Relaxed structures: Fm-3m Cu(100) on P21/m ZrTe3(001)

15 cells of Cu(100) on 4 of ZrTe3(001), with [01-2] along [010]; the film is strained by −0.5% and −1.2% in the plane and +1.1% along its normal. The learned potential PET-MAD placed the film on the substrate, for up to three pairs of terminations. DFT then relaxed up to 6 Å on each side of the interface, with the rest of the substrate held and the rest of the film rigid, and the same atoms of each slab alone.

The interface (Cu105Te48Zr16), relaxed in r2SCAN+rVV10:
169
Lattice="-7.9433 0 0 -3.9717 -11.8319 0 0 0 43.2" pbc="T T F"
Te -10.919 -10.835 6.664
Te -6.947 -10.835 6.664
Te -6.951 -8.045 6.713
Te -2.98 -8.045 6.713
Te -6.947 -4.919 6.664
Te -2.975 -4.919 6.664
Te -6.951 -2.129 6.713
Te -2.98 -2.129 6.713
Zr -8.935 -9.457 8.38
Zr -4.963 -9.457 8.38
Zr -8.935 -3.541 8.38
Zr -4.963 -3.541 8.38
Te -8.936 -6.495 9.525
Te -4.964 -6.495 9.525
Te -4.964 -0.579 9.525
Te -0.993 -0.579 9.525
Te -10.922 -9.465 10.584
Te -6.95 -9.465 10.584
Te -6.95 -3.549 10.584
Te -2.979 -3.549 10.584
Zr -6.95 -6.503 11.721
Zr -2.979 -6.503 11.721
Zr -6.95 -0.587 11.721
Zr -2.979 -0.587 11.721
Te -8.936 -7.918 13.386
Te -4.965 -7.918 13.386
Te -4.965 -2.002 13.386
Te -0.993 -2.002 13.386
Te -8.936 -11.043 13.459
Te -4.965 -11.043 13.459
Te -8.936 -5.127 13.459
Te -4.965 -5.127 13.459
Te -10.922 -9.459 16.761
Te -6.95 -9.459 16.761
Te -6.95 -6.669 16.834
Te -2.979 -6.669 16.834
Te -6.95 -3.543 16.761
Te -2.979 -3.543 16.761
Te -6.95 -0.753 16.834
Te -2.979 -0.753 16.834
Zr -8.936 -8.084 18.5
Zr -4.965 -8.084 18.5
Zr -4.965 -2.168 18.5
Zr -0.993 -2.168 18.5
Te -8.945 -11.049 19.64
Te -4.973 -11.032 19.648
Te -8.93 -5.12 19.648
Te -4.949 -5.13 19.65
Te -6.938 -8.087 20.694
Te -2.983 -8.088 20.7
Te -6.968 -2.176 20.696
Te -2.963 -2.172 20.701
Zr -10.925 -11.053 21.796
Zr -6.973 -11.03 21.8
Zr -6.939 -5.134 21.791
Zr -2.96 -5.118 21.817
Te -4.971 -3.624 23.418
Te -8.949 -9.584 23.479
Te -4.963 -9.566 23.539
Te -8.893 -6.638 23.466
Te -4.929 -6.581 23.542
Te -4.981 -0.723 23.492
Te -1.04 -0.655 23.5
Te -8.921 -3.698 23.656
Cu -4.95 -11.302 25.877
Cu -7.364 -10.488 25.949
Cu -3.377 -6.582 25.931
Cu -5.74 -5.816 25.946
Cu -8.145 -5.026 25.904
Cu -2.568 -4.172 25.931
Cu -1.77 -1.816 25.935
Cu -6.523 -0.316 25.92
Cu -9.726 -9.739 25.956
Cu -4.161 -8.954 25.976
Cu -6.547 -8.156 26.007
Cu -8.939 -7.367 25.967
Cu -4.95 -3.435 25.966
Cu -7.335 -2.679 25.975
Cu -4.156 -1.043 25.959
Cu -8.931 -11.315 27.74
Cu -11.3 -10.549 27.701
Cu -5.751 -9.757 27.73
Cu -8.138 -8.938 27.744
Cu -10.527 -8.159 27.713
Cu -7.344 -6.566 27.718
Cu -9.739 -5.782 27.721
Cu -4.143 -4.998 27.723
Cu -6.544 -4.244 27.713
Cu -8.929 -3.425 27.737
Cu -3.359 -2.62 27.708
Cu -5.756 -1.865 27.732
Cu -8.122 -1.054 27.707
Cu -2.572 -0.255 27.701
Cu -4.95 -7.372 27.756
Cu -4.951 -11.32 29.536
Cu -9.727 -9.738 29.541
Cu -4.158 -8.957 29.538
Cu -6.545 -8.159 29.546
Cu -8.933 -7.367 29.535
Cu -5.746 -5.793 29.545
Cu -8.137 -5.005 29.543
Cu -4.954 -3.428 29.534
Cu -7.339 -2.643 29.542
Cu -1.776 -1.842 29.533
Cu -4.158 -1.061 29.536
Cu -7.339 -10.527 29.553
Cu -3.364 -6.581 29.551
Cu -2.575 -4.209 29.55
Cu -6.542 -0.277 29.55
Cu -8.927 -11.315 31.355
Cu -11.31 -10.527 31.355
Cu -5.75 -9.738 31.355
Cu -8.133 -8.949 31.355
Cu -10.516 -8.16 31.355
Cu -4.955 -7.371 31.355
Cu -7.338 -6.583 31.355
Cu -9.721 -5.794 31.355
Cu -4.161 -5.005 31.355
Cu -6.544 -4.216 31.355
Cu -8.927 -3.427 31.355
Cu -3.367 -2.639 31.355
Cu -5.75 -1.85 31.355
Cu -8.133 -1.061 31.355
Cu -2.572 -0.272 31.355
Cu -4.955 -11.315 33.129
Cu -7.338 -10.526 33.129
Cu -9.721 -9.737 33.129
Cu -4.161 -8.948 33.129
Cu -6.544 -8.16 33.129
Cu -8.927 -7.371 33.129
Cu -3.366 -6.582 33.129
Cu -5.749 -5.793 33.129
Cu -8.132 -5.005 33.129
Cu -2.572 -4.216 33.129
Cu -4.955 -3.427 33.129
Cu -7.338 -2.638 33.129
Cu -1.778 -1.849 33.129
Cu -4.161 -1.061 33.129
Cu -6.544 -0.272 33.129
Cu -8.928 -11.317 34.924
Cu -11.311 -10.529 34.924
Cu -5.751 -9.74 34.924
Cu -8.134 -8.951 34.924
Cu -10.517 -8.162 34.924
Cu -4.957 -7.373 34.924
Cu -7.34 -6.585 34.924
Cu -9.723 -5.796 34.924
Cu -4.162 -5.007 34.924
Cu -6.545 -4.218 34.924
Cu -8.928 -3.429 34.924
Cu -3.368 -2.641 34.924
Cu -5.751 -1.852 34.924
Cu -8.134 -1.063 34.924
Cu -2.574 -0.274 34.924
Cu -4.956 -11.318 36.663
Cu -7.339 -10.53 36.663
Cu -9.722 -9.741 36.663
Cu -4.162 -8.952 36.663
Cu -6.545 -8.163 36.663
Cu -8.928 -7.374 36.663
Cu -3.367 -6.585 36.663
Cu -5.75 -5.797 36.663
Cu -8.133 -5.008 36.663
Cu -2.573 -4.219 36.663
Cu -4.956 -3.43 36.663
Cu -7.339 -2.642 36.663
Cu -1.778 -1.853 36.663
Cu -4.161 -1.064 36.663
Cu -6.545 -0.275 36.663

The strained slab of Fm-3m Cu(100) alone (Cu105), relaxed in r2SCAN+rVV10:
105
Lattice="-7.9433 0 0 -3.9717 -11.8319 0 0 0 24" pbc="T T F"
Cu -4.951 -11.322 6.624
Cu -7.332 -10.531 6.624
Cu -9.715 -9.743 6.624
Cu -4.156 -8.956 6.624
Cu -6.538 -8.165 6.624
Cu -8.922 -7.376 6.624
Cu -3.362 -6.589 6.624
Cu -5.745 -5.798 6.624
Cu -8.128 -5.009 6.624
Cu -2.568 -4.223 6.624
Cu -4.95 -3.431 6.624
Cu -7.334 -2.643 6.624
Cu -1.774 -1.856 6.624
Cu -4.156 -1.065 6.624
Cu -6.539 -0.277 6.624
Cu -8.922 -11.32 8.373
Cu -11.305 -10.532 8.373
Cu -5.744 -9.743 8.373
Cu -8.127 -8.953 8.373
Cu -10.511 -8.166 8.372
Cu -4.95 -7.377 8.372
Cu -7.333 -6.587 8.373
Cu -9.717 -5.799 8.373
Cu -4.156 -5.01 8.372
Cu -6.539 -4.22 8.373
Cu -8.922 -3.433 8.373
Cu -3.362 -2.644 8.373
Cu -5.745 -1.854 8.373
Cu -8.128 -1.067 8.373
Cu -2.567 -0.278 8.373
Cu -4.95 -11.32 10.187
Cu -7.333 -10.531 10.187
Cu -9.716 -9.742 10.187
Cu -4.156 -8.954 10.187
Cu -6.539 -8.165 10.187
Cu -8.922 -7.376 10.187
Cu -3.362 -6.588 10.187
Cu -5.744 -5.799 10.187
Cu -8.127 -5.01 10.187
Cu -2.567 -4.221 10.187
Cu -4.95 -3.432 10.187
Cu -7.333 -2.643 10.187
Cu -1.773 -1.855 10.187
Cu -4.156 -1.066 10.187
Cu -6.539 -0.277 10.187
Cu -8.922 -11.32 12.001
Cu -11.305 -10.531 12.001
Cu -5.744 -9.742 12.001
Cu -8.127 -8.954 12.001
Cu -10.51 -8.165 12.001
Cu -4.95 -7.376 12.001
Cu -7.333 -6.587 12.001
Cu -9.716 -5.799 12.001
Cu -4.156 -5.01 12.001
Cu -6.539 -4.221 12.001
Cu -8.922 -3.432 12.001
Cu -3.361 -2.643 12.001
Cu -5.744 -1.855 12.001
Cu -8.127 -1.066 12.001
Cu -2.567 -0.277 12.001
Cu -4.95 -11.32 13.776
Cu -7.333 -10.531 13.776
Cu -9.716 -9.742 13.776
Cu -4.155 -8.953 13.776
Cu -6.538 -8.165 13.776
Cu -8.921 -7.376 13.776
Cu -3.361 -6.587 13.776
Cu -5.744 -5.798 13.776
Cu -8.127 -5.009 13.776
Cu -2.567 -4.221 13.776
Cu -4.95 -3.432 13.776
Cu -7.333 -2.643 13.776
Cu -1.772 -1.854 13.776
Cu -4.155 -1.065 13.776
Cu -6.538 -0.277 13.776
Cu -8.923 -11.322 15.571
Cu -11.306 -10.533 15.571
Cu -5.746 -9.745 15.571
Cu -8.129 -8.956 15.571
Cu -10.512 -8.167 15.571
Cu -4.952 -7.378 15.571
Cu -7.335 -6.589 15.571
Cu -9.718 -5.801 15.571
Cu -4.157 -5.012 15.571
Cu -6.54 -4.223 15.571
Cu -8.923 -3.434 15.571
Cu -3.363 -2.645 15.571
Cu -5.746 -1.857 15.571
Cu -8.129 -1.068 15.571
Cu -2.569 -0.279 15.571
Cu -4.951 -11.323 17.309
Cu -7.334 -10.534 17.309
Cu -9.717 -9.745 17.309
Cu -4.156 -8.957 17.309
Cu -6.539 -8.168 17.309
Cu -8.922 -7.379 17.309
Cu -3.362 -6.59 17.309
Cu -5.745 -5.801 17.309
Cu -8.128 -5.013 17.309
Cu -2.568 -4.224 17.309
Cu -4.951 -3.435 17.309
Cu -7.334 -2.646 17.309
Cu -1.773 -1.858 17.309
Cu -4.156 -1.069 17.309
Cu -6.539 -0.28 17.309
